Relaxed structures: Pm-3m Ba3SnO(110) on Immm Nb3B4(011)

4 cells of Ba3SnO(110) on 7 of Nb3B4(011), with [001] along [5-11]; the film is strained by −1.7% and −3.4% in the plane and +1.8% along its normal. The learned potential PET-MAD placed the film on the substrate, for up to three pairs of terminations. DFT then relaxed up to 6 Å on each side of the interface, with the rest of the substrate held and the rest of the film rigid, and the same atoms of each slab alone.

The interface (112 B, 36 Ba, 84 Nb, 12 O and 12 Sn atoms), relaxed in r2SCAN+rVV10:
256
Lattice="-7.8527 7.2254 0 -6.2822 -14.4508 0 0 0 38.4" pbc="T T F"
Nb -12.564 -6.786 6.673
Nb -9.423 -6.786 6.673
Nb -6.282 -6.786 6.673
Nb -3.141 -6.786 6.673
Nb -7.852 0.439 6.673
Nb -4.711 0.439 6.673
Nb -1.57 0.439 6.673
Nb -9.423 -11.436 7.319
Nb -6.282 -11.436 7.319
Nb -10.994 -4.21 7.319
Nb -7.853 -4.21 7.319
Nb -4.712 -4.21 7.319
Nb -9.423 3.015 7.319
Nb -6.282 3.015 7.319
Nb -10.994 -8.823 7.84
Nb -7.853 -8.823 7.84
Nb -4.712 -8.823 7.84
Nb -9.424 -1.598 7.84
Nb -6.283 -1.598 7.84
Nb -3.142 -1.598 7.84
Nb -7.853 5.628 7.84
B -6.283 -13.583 8.329
B -10.995 -6.358 8.329
B -7.853 -6.358 8.329
B -4.712 -6.358 8.329
B -9.424 0.867 8.329
B -6.283 0.867 8.329
B -3.142 0.867 8.329
B -7.854 -12.665 8.553
B -12.565 -5.439 8.553
B -9.424 -5.439 8.553
B -6.283 -5.439 8.553
B -3.142 -5.439 8.553
B -7.854 1.786 8.553
B -4.713 1.786 8.553
B -7.854 -10.909 8.963
B -12.566 -3.684 8.963
B -9.425 -3.684 8.963
B -6.284 -3.684 8.963
B -3.143 -3.684 8.963
B -7.854 3.541 8.963
B -4.713 3.541 8.963
B -9.425 -9.98 9.182
B -6.284 -9.98 9.182
B -10.996 -2.754 9.182
B -7.855 -2.754 9.182
B -4.714 -2.754 9.182
B -1.572 -2.754 9.182
B -6.284 4.471 9.182
Nb -12.564 -7.483 9.78
Nb -9.423 -7.483 9.78
Nb -6.282 -7.483 9.78
Nb -10.994 -0.257 9.78
Nb -7.853 -0.257 9.78
Nb -4.711 -0.257 9.78
Nb -1.57 -0.257 9.78
Nb -6.282 -12.184 10.412
Nb -10.994 -4.959 10.412
Nb -7.853 -4.959 10.412
Nb -4.712 -4.959 10.412
Nb -9.423 2.267 10.412
Nb -6.282 2.267 10.412
Nb -3.141 2.267 10.412
Nb -10.995 -9.662 11.002
Nb -7.854 -9.662 11.002
Nb -4.713 -9.662 11.002
Nb -9.424 -2.436 11.002
Nb -6.283 -2.436 11.002
Nb -3.142 -2.436 11.002
Nb -7.854 4.789 11.002
B -6.282 -14.372 11.579
B -10.994 -7.146 11.579
B -7.853 -7.146 11.579
B -4.711 -7.146 11.579
B -9.423 0.079 11.579
B -6.282 0.079 11.579
B -3.141 0.079 11.579
B -12.565 -6.218 11.798
B -9.424 -6.218 11.798
B -6.283 -6.218 11.798
B -3.142 -6.218 11.798
B -7.854 1.008 11.798
B -4.712 1.008 11.798
B -1.571 1.008 11.798
B -7.853 -11.69 12.216
B -12.564 -4.465 12.216
B -9.423 -4.465 12.216
B -6.282 -4.465 12.216
B -3.141 -4.465 12.216
B -7.853 2.761 12.216
B -4.712 2.761 12.216
B -9.423 -10.754 12.435
B -6.282 -10.754 12.435
B -10.994 -3.529 12.435
B -7.853 -3.529 12.435
B -4.712 -3.529 12.435
B -1.57 -3.529 12.435
B -6.282 3.697 12.435
Nb -12.564 -8.254 13.021
Nb -9.423 -8.254 13.021
Nb -6.282 -8.254 13.021
Nb -10.994 -1.029 13.021
Nb -7.853 -1.029 13.021
Nb -4.712 -1.029 13.021
Nb -1.57 -1.029 13.021
Nb -6.282 -12.945 13.616
Nb -10.994 -5.72 13.616
Nb -7.853 -5.72 13.616
Nb -4.712 -5.72 13.616
Nb -9.423 1.506 13.616
Nb -6.282 1.506 13.616
Nb -3.141 1.506 13.616
Nb -7.855 -10.417 14.214
Nb -4.713 -10.417 14.216
Nb -9.425 -3.19 14.217
Nb -6.285 -3.192 14.215
Nb -3.144 -3.19 14.217
Nb -7.856 4.037 14.214
Nb -4.715 4.034 14.212
B -10.995 -7.912 14.779
B -7.853 -7.913 14.778
B -4.708 -7.911 14.78
B -9.42 -0.688 14.783
B -6.281 -0.689 14.787
B -3.142 -0.69 14.791
B -7.854 6.537 14.787
B -12.567 -6.976 15.004
B -9.424 -6.976 15.002
B -6.281 -6.981 15.006
B -3.143 -6.979 15.005
B -7.851 0.246 15.005
B -4.711 0.243 15.011
B -1.574 0.247 15.009
B -7.855 -12.431 15.462
B -12.567 -5.202 15.461
B -9.424 -5.202 15.462
B -6.284 -5.215 15.453
B -3.144 -5.208 15.462
B -7.854 2.025 15.451
B -4.708 2.017 15.455
B -9.417 -11.503 15.665
B -6.285 -11.5 15.672
B -10.993 -4.272 15.672
B -7.862 -4.28 15.662
B -4.709 -4.284 15.659
B -9.428 2.949 15.664
B -6.284 2.949 15.661
Nb -9.42 -9.014 16.208
Nb -6.284 -9.013 16.202
Nb -10.987 -1.792 16.214
Nb -7.848 -1.794 16.235
Nb -4.719 -1.794 16.228
Nb -1.577 -1.793 16.222
Nb -6.282 5.435 16.218
Nb -10.993 -6.488 16.742
Nb -9.419 0.735 16.742
Nb -6.288 0.743 16.749
Nb -6.287 -13.723 16.756
Nb -7.859 -6.502 16.759
Nb -4.712 -6.504 16.782
Nb -3.14 0.716 16.777
Nb -6.278 -3.987 17.422
Nb -4.702 3.291 17.447
Nb -7.849 -11.156 17.491
Nb -12.565 -3.933 17.485
Nb -9.413 -3.937 17.501
Nb -3.157 -3.946 17.475
Nb -7.866 3.296 17.468
B -10.998 -8.59 17.928
B -7.855 -8.601 17.931
B -4.713 -8.615 17.886
B -9.416 -1.36 17.953
B -3.144 -1.387 17.985
B -6.285 -1.347 17.954
B -7.845 5.842 17.962
B -9.441 -7.759 18.233
B -6.282 -7.781 18.243
B -12.562 -7.718 18.193
B -10.968 -0.5 18.164
B -1.56 -0.527 18.239
B -7.851 -0.522 18.269
B -4.73 -0.527 18.263
B -12.565 -6.024 18.605
B -9.432 -6.032 18.625
B -3.127 -6.034 18.632
B -10.997 -5.171 18.628
B -7.859 1.213 18.591
B -4.73 1.223 18.607
B -1.561 1.214 18.579
B -9.428 2.046 18.646
B -6.288 2.075 18.642
B -3.145 2.082 18.634
B -6.282 -12.398 18.662
B -6.287 -6.048 18.668
B -7.851 -5.2 18.682
B -4.709 -5.176 18.719
Ba -6.097 4.842 20.42
Ba -6.341 -2.976 20.569
Ba -4.14 -8.593 20.752
Ba -3.092 0.034 20.869
Ba -8.085 -7.655 20.967
Ba -2.323 -3.757 21.226
Ba -6.866 0.603 21.417
Ba -11.547 -5.103 21.611
O -4.902 -1.356 22.099
O -5.247 -10.344 22.37
O -9.755 -6.682 22.531
O -8.482 2.261 22.485
Sn -5.173 -5.761 22.634
Sn -4.139 3 22.749
Sn -9.085 -2.229 22.761
Sn -7.987 6.698 22.765
Ba -6.98 -11.52 23.705
Ba -10.861 -8.124 24.197
Ba -5.713 -2.509 24.171
Ba -9.777 0.941 24.202
Ba -8.409 -5.396 24.28
Ba -7.305 3.588 24.32
Ba -4.535 -9.075 24.405
Ba -3.282 0.035 24.485
Sn -7.686 -8.52 26.338
Ba -5.132 -5.811 26.339
Sn -11.612 -4.907 26.338
O -7.096 -4.005 26.339
Sn -2.582 -3.101 26.338
Ba -9.059 -2.198 26.339
O -11.022 -0.392 26.339
Sn -6.508 0.512 26.338
O -1.992 1.414 26.339
Ba -3.954 3.221 26.339
O -5.918 5.027 26.339
Ba -7.881 6.833 26.339
Ba -6.875 -11.555 28.12
Ba -10.801 -7.942 28.12
Ba -5.697 -2.523 28.12
Ba -9.623 1.09 28.12
Ba -4.391 -8.926 28.452
Ba -8.318 -5.314 28.452
Ba -3.213 0.105 28.452
Ba -7.14 3.718 28.452
Sn -5.066 -5.755 30.056
Sn -8.992 -2.142 30.056
Sn -3.888 3.277 30.056
Sn -7.814 6.889 30.056
O -5.944 -10.554 30.33
O -9.871 -6.942 30.33
O -4.767 -1.523 30.33
O -8.693 2.09 30.33
Ba -7.55 -8.382 30.539
Ba -11.476 -4.77 30.539
Ba -2.446 -2.963 30.539
Ba -6.372 0.649 30.539
Ba -7.344 -12.064 31.781
Ba -11.271 -8.452 31.781
Ba -6.167 -3.032 31.781
Ba -10.093 0.58 31.781

The strained slab of Pm-3m Ba3SnO(110) alone (36 Ba, 12 O and 12 Sn atoms), relaxed in r2SCAN+rVV10:
60
Lattice="-7.8527 7.2254 0 -6.2822 -14.4508 0 0 0 24" pbc="T T F"
Ba -7.411 -12.053 6.531
Ba -11.343 -8.446 6.529
Ba -6.238 -3.026 6.527
Ba -10.159 0.593 6.531
Ba -7.578 -8.318 7.829
Ba -11.497 -4.71 7.828
Ba -2.472 -2.898 7.829
Ba -6.392 0.708 7.828
O -6.013 -10.539 7.98
O -9.943 -6.931 7.976
O -4.841 -1.511 7.973
O -8.763 2.106 7.98
Sn -5.101 -5.713 8.342
Sn -9.028 -2.101 8.342
Sn -3.923 3.317 8.343
Sn -7.85 6.931 8.343
Ba -4.457 -8.915 10.006
Ba -8.382 -5.301 10.016
Ba -3.276 0.119 10.017
Ba -7.206 3.728 10.008
Ba -5.771 -2.515 10.149
Ba -6.947 -11.546 10.152
Ba -10.876 -7.936 10.151
Ba -9.698 1.096 10.152
Sn -7.74 -8.5 12.016
Ba -5.187 -5.791 12.017
Sn -11.667 -4.887 12.016
O -7.15 -3.985 12.017
Sn -2.636 -3.08 12.016
Ba -9.113 -2.178 12.017
O -11.077 -0.372 12.017
Sn -6.562 0.532 12.016
O -2.046 1.434 12.017
Ba -4.009 3.241 12.017
O -5.972 5.047 12.017
Ba -7.935 6.853 12.017
Ba -6.929 -11.534 13.798
Ba -10.856 -7.922 13.798
Ba -5.751 -2.503 13.798
Ba -9.678 1.11 13.798
Ba -4.446 -8.906 14.13
Ba -8.372 -5.294 14.13
Ba -3.268 0.125 14.13
Ba -7.194 3.738 14.13
Sn -5.12 -5.735 15.735
Sn -9.047 -2.122 15.735
Sn -3.943 3.297 15.735
Sn -7.869 6.91 15.735
O -5.999 -10.534 16.008
O -9.925 -6.921 16.008
O -4.821 -1.502 16.008
O -8.747 2.11 16.008
Ba -7.604 -8.362 16.217
Ba -11.531 -4.749 16.217
Ba -2.5 -2.943 16.217
Ba -6.427 0.669 16.217
Ba -7.399 -12.044 17.459
Ba -11.325 -8.431 17.459
Ba -6.221 -3.012 17.459
Ba -10.147 0.6 17.459

The interface (112 B, 36 Ba, 84 Nb, 12 O and 12 Sn atoms), relaxed in r2SCAN+rVV10:
256
Lattice="-7.8527 7.2254 0 -6.2822 -14.4508 0 0 0 38.4" pbc="T T F"
B -6.281 -13.467 6.589
B -7.852 -12.615 6.617
B -10.993 -6.242 6.589
B -7.852 -6.242 6.589
B -4.711 -6.242 6.589
B -12.563 -5.39 6.617
B -9.422 -5.39 6.617
B -6.281 -5.39 6.617
B -3.14 -5.39 6.617
B -9.422 0.983 6.589
B -6.281 0.983 6.589
B -3.14 0.983 6.589
B -7.852 1.836 6.617
B -4.711 1.836 6.617
B -7.853 -10.925 7.011
B -12.565 -3.7 7.011
B -9.424 -3.7 7.011
B -6.283 -3.7 7.011
B -3.142 -3.7 7.011
B -7.853 3.525 7.011
B -4.712 3.525 7.011
B -9.423 -10.097 7.334
B -6.282 -10.097 7.334
B -10.994 -2.872 7.334
B -7.853 -2.872 7.334
B -4.712 -2.872 7.334
B -1.571 -2.872 7.334
B -6.282 4.354 7.334
Nb -12.565 -7.444 7.709
Nb -9.424 -7.444 7.709
Nb -6.283 -7.444 7.709
Nb -10.994 -0.218 7.709
Nb -7.853 -0.218 7.709
Nb -4.712 -0.218 7.709
Nb -1.571 -0.218 7.709
Nb -6.283 -12.169 8.477
Nb -10.995 -4.944 8.477
Nb -7.853 -4.944 8.477
Nb -4.712 -4.944 8.477
Nb -9.424 2.282 8.477
Nb -6.283 2.282 8.477
Nb -3.142 2.282 8.477
Nb -10.995 -9.643 8.958
Nb -7.853 -9.643 8.958
Nb -4.712 -9.643 8.958
Nb -9.424 -2.418 8.958
Nb -6.283 -2.418 8.958
Nb -3.142 -2.418 8.958
Nb -7.853 4.807 8.958
B -6.282 -14.394 9.548
B -10.994 -7.169 9.548
B -7.853 -7.169 9.548
B -4.712 -7.169 9.548
B -9.423 0.056 9.548
B -6.282 0.056 9.548
B -3.141 0.056 9.548
B -12.566 -6.235 9.767
B -9.425 -6.235 9.767
B -6.283 -6.235 9.767
B -3.142 -6.235 9.767
B -7.854 0.991 9.767
B -4.713 0.991 9.767
B -1.572 0.991 9.767
B -7.854 -11.674 10.217
B -12.565 -4.449 10.217
B -9.424 -4.449 10.217
B -6.283 -4.449 10.217
B -3.142 -4.449 10.217
B -7.854 2.776 10.217
B -4.713 2.776 10.217
B -9.425 -10.739 10.441
B -6.283 -10.739 10.441
B -10.995 -3.514 10.441
B -7.854 -3.514 10.441
B -4.713 -3.514 10.441
B -1.572 -3.514 10.441
B -6.283 3.712 10.441
Nb -12.564 -8.243 11.002
Nb -9.423 -8.243 11.002
Nb -6.282 -8.243 11.002
Nb -10.994 -1.018 11.002
Nb -7.853 -1.018 11.002
Nb -4.712 -1.018 11.002
Nb -1.57 -1.018 11.002
Nb -6.282 -12.945 11.6
Nb -10.994 -5.72 11.6
Nb -7.853 -5.72 11.6
Nb -4.712 -5.72 11.6
Nb -9.423 1.506 11.6
Nb -6.282 1.506 11.6
Nb -3.141 1.506 11.6
Nb -7.853 -10.411 12.194
Nb -4.712 -10.411 12.194
Nb -9.423 -3.185 12.194
Nb -6.282 -3.185 12.194
Nb -3.141 -3.185 12.194
Nb -7.853 4.04 12.194
Nb -4.712 4.04 12.194
B -10.994 -7.911 12.78
B -7.853 -7.911 12.78
B -4.712 -7.911 12.78
B -9.423 -0.686 12.78
B -6.282 -0.686 12.78
B -3.141 -0.686 12.78
B -7.853 6.54 12.78
B -12.564 -6.975 12.999
B -9.423 -6.975 12.999
B -6.282 -6.975 12.999
B -3.141 -6.975 12.999
B -7.853 0.25 12.999
B -4.712 0.25 12.999
B -1.57 0.25 12.999
B -7.85 -12.446 13.427
B -12.567 -5.223 13.424
B -9.425 -5.225 13.416
B -6.283 -5.225 13.412
B -3.142 -5.221 13.414
B -7.851 2.005 13.413
B -4.707 2.006 13.418
B -9.418 -11.511 13.639
B -6.285 -11.515 13.643
B -11 -4.29 13.632
B -7.856 -4.292 13.627
B -4.713 -4.29 13.63
B -9.426 2.939 13.625
B -6.279 2.939 13.631
Nb -9.42 -9.011 14.236
Nb -6.28 -9.011 14.236
Nb -10.995 -1.78 14.22
Nb -7.849 -1.778 14.213
Nb -4.705 -1.78 14.223
Nb -1.566 -1.777 14.224
Nb -6.277 5.451 14.226
Nb -6.28 -13.703 14.838
Nb -10.994 -6.484 14.827
Nb -7.854 -6.482 14.818
Nb -4.712 -6.477 14.823
Nb -9.425 0.75 14.807
Nb -6.278 0.751 14.818
Nb -3.139 0.752 14.831
Nb -12.574 -3.94 15.44
Nb -9.432 -3.931 15.413
Nb -6.282 -3.936 15.415
Nb -3.149 -3.93 15.417
Nb -7.852 3.299 15.408
Nb -4.701 3.291 15.431
Nb -7.851 -11.161 15.454
B -10.987 -8.685 16.047
B -7.854 -8.697 16.037
B -4.707 -8.681 16.024
B -9.426 -1.45 16
B -6.278 -1.451 16.011
B -3.137 -1.444 16.017
B -7.854 5.766 16.018
B -12.564 -7.742 16.242
B -9.431 -7.749 16.24
B -6.275 -7.741 16.228
B -10.999 -0.508 16.217
B -7.849 -0.51 16.201
B -4.714 -0.509 16.218
B -1.575 -0.507 16.224
B -9.434 -5.971 16.633
B -6.269 -5.97 16.623
B -3.141 -5.972 16.63
B -7.853 1.257 16.61
B -4.702 1.265 16.644
B -12.573 -5.988 16.662
B -1.561 1.252 16.682
B -10.992 -5.056 16.849
B -7.86 -5.041 16.834
B -9.427 2.175 16.826
B -6.272 2.175 16.839
B -6.279 -12.279 16.909
B -4.709 -5.027 16.872
B -3.128 2.193 16.902
Nb -10.99 -2.568 17.399
Nb -7.85 -2.566 17.366
Nb -4.713 -2.562 17.402
Nb -1.585 -2.565 17.415
Nb -6.275 4.643 17.388
Nb -9.408 -9.788 17.491
Nb -6.272 -9.775 17.455
Nb -7.85 -7.169 17.84
Nb -9.397 0.031 17.84
Nb -10.987 -7.177 17.917
Nb -4.706 -7.179 17.906
Nb -3.169 0.031 17.861
Nb -0.018 -0.034 17.936
Nb -6.287 0.057 17.881
Nb -9.416 -4.66 18.524
Nb -7.854 2.581 18.481
Nb -6.317 -4.776 18.591
Nb -12.505 -4.729 18.592
Nb -3.118 -4.72 18.578
Nb -4.734 2.521 18.607
Nb -7.839 -11.957 18.674
Sn -6.004 -13.495 20.629
Ba -6.613 -2.456 20.561
Ba -11.694 -1.7 20.826
Sn -9.374 -10.943 20.856
Sn -4.677 -5.441 20.943
Ba -2.44 -1.611 20.881
Ba -7.87 -7.611 20.965
Ba -6.391 4.824 21.02
Ba -8.922 1.19 21.211
Ba -5.345 1.069 22.041
Ba -10.782 -4.877 22.198
O -7.367 2.601 22.691
O -4.723 -10.196 22.751
O -3.891 -0.878 22.787
O -9.003 -6.534 22.865
Sn -8.611 -1.85 23.056
Ba -6.664 -11.294 23.381
Ba -5.117 -2.349 24.314
Ba -7.565 -5.189 24.428
Ba -9.93 -7.988 24.555
Ba -8.827 1.18 24.646
Ba -2.432 0.09 24.65
Ba -6.63 3.829 24.716
Ba -11.716 -1.784 24.766
O -7.506 -12.85 26.53
Ba -9.468 -11.044 26.53
O -11.432 -9.238 26.53
Sn -6.918 -8.333 26.529
Ba -13.395 -7.431 26.53
Ba -4.364 -5.625 26.53
Sn -10.844 -4.721 26.529
O -6.328 -3.818 26.53
Sn -1.813 -2.914 26.529
Ba -8.291 -2.012 26.53
O -10.254 -0.206 26.53
Sn -5.74 0.698 26.529
Ba -6.107 -11.368 28.311
Ba -10.033 -7.756 28.311
Ba -4.929 -2.337 28.311
Ba -8.855 1.276 28.311
Ba -7.55 -5.127 28.642
Ba -11.476 -1.515 28.642
Ba -2.445 0.292 28.642
Ba -6.372 3.904 28.642
Sn -9.402 -10.988 30.247
Sn -13.328 -7.375 30.247
Sn -4.298 -5.569 30.247
Sn -8.224 -1.956 30.247
O -5.176 -10.368 30.521
O -9.103 -6.755 30.521
O -3.998 -1.336 30.521
O -7.925 2.276 30.521
Ba -6.782 -8.196 30.729
Ba -10.708 -4.583 30.729
Ba -1.678 -2.777 30.729
Ba -5.604 0.836 30.729
Ba -6.576 -11.878 31.971
Ba -10.503 -8.265 31.971
Ba -5.398 -2.846 31.971
Ba -9.325 0.766 31.971
